Relaxed structures: Fm-3m Au(110) on I-42d CuAlTe2(110)

4 cells of Au(110) on 1 of CuAlTe2(110), with [1-11] along [1-11]; the film is strained by +3.5% and +2.9% in the plane and −3.3% along its normal. The learned potential PET-MAD placed the film on the substrate, for up to three pairs of terminations. DFT then relaxed up to 6 Å on each side of the interface, with the rest of the substrate held and the rest of the film rigid, and the same atoms of each slab alone.

The strained slab of Fm-3m Au(110) alone (Au32), relaxed in r2SCAN+rVV10:
32
Lattice="7.3394 0 0 -2.4061 6.9338 0 0 0 23.04" pbc="T T F"
Au 1.471 1.623 6.783
Au -0.966 3.356 6.783
Au 3.938 5.09 6.783
Au 1.501 6.823 6.783
Au 6.358 0.756 7.943
Au 3.922 2.49 7.943
Au 1.485 4.223 7.943
Au -0.951 5.957 7.943
Au 1.467 1.623 9.513
Au -0.969 3.357 9.513
Au 3.934 5.09 9.513
Au 1.497 6.824 9.513
Au 6.355 0.756 10.798
Au 3.918 2.49 10.798
Au 1.482 4.223 10.798
Au -0.954 5.957 10.798
Au 1.467 1.623 12.246
Au -0.97 3.356 12.246
Au 3.933 5.09 12.246
Au 1.497 6.823 12.246
Au 6.354 0.755 13.579
Au 3.918 2.488 13.579
Au 1.481 4.221 13.579
Au -0.955 5.955 13.579
Au 1.467 1.617 15.186
Au -0.969 3.351 15.186
Au 3.934 5.084 15.186
Au 1.498 6.818 15.186
Au 6.358 0.75 16.311
Au 3.921 2.484 16.311
Au 1.485 4.217 16.311
Au -0.952 5.951 16.311
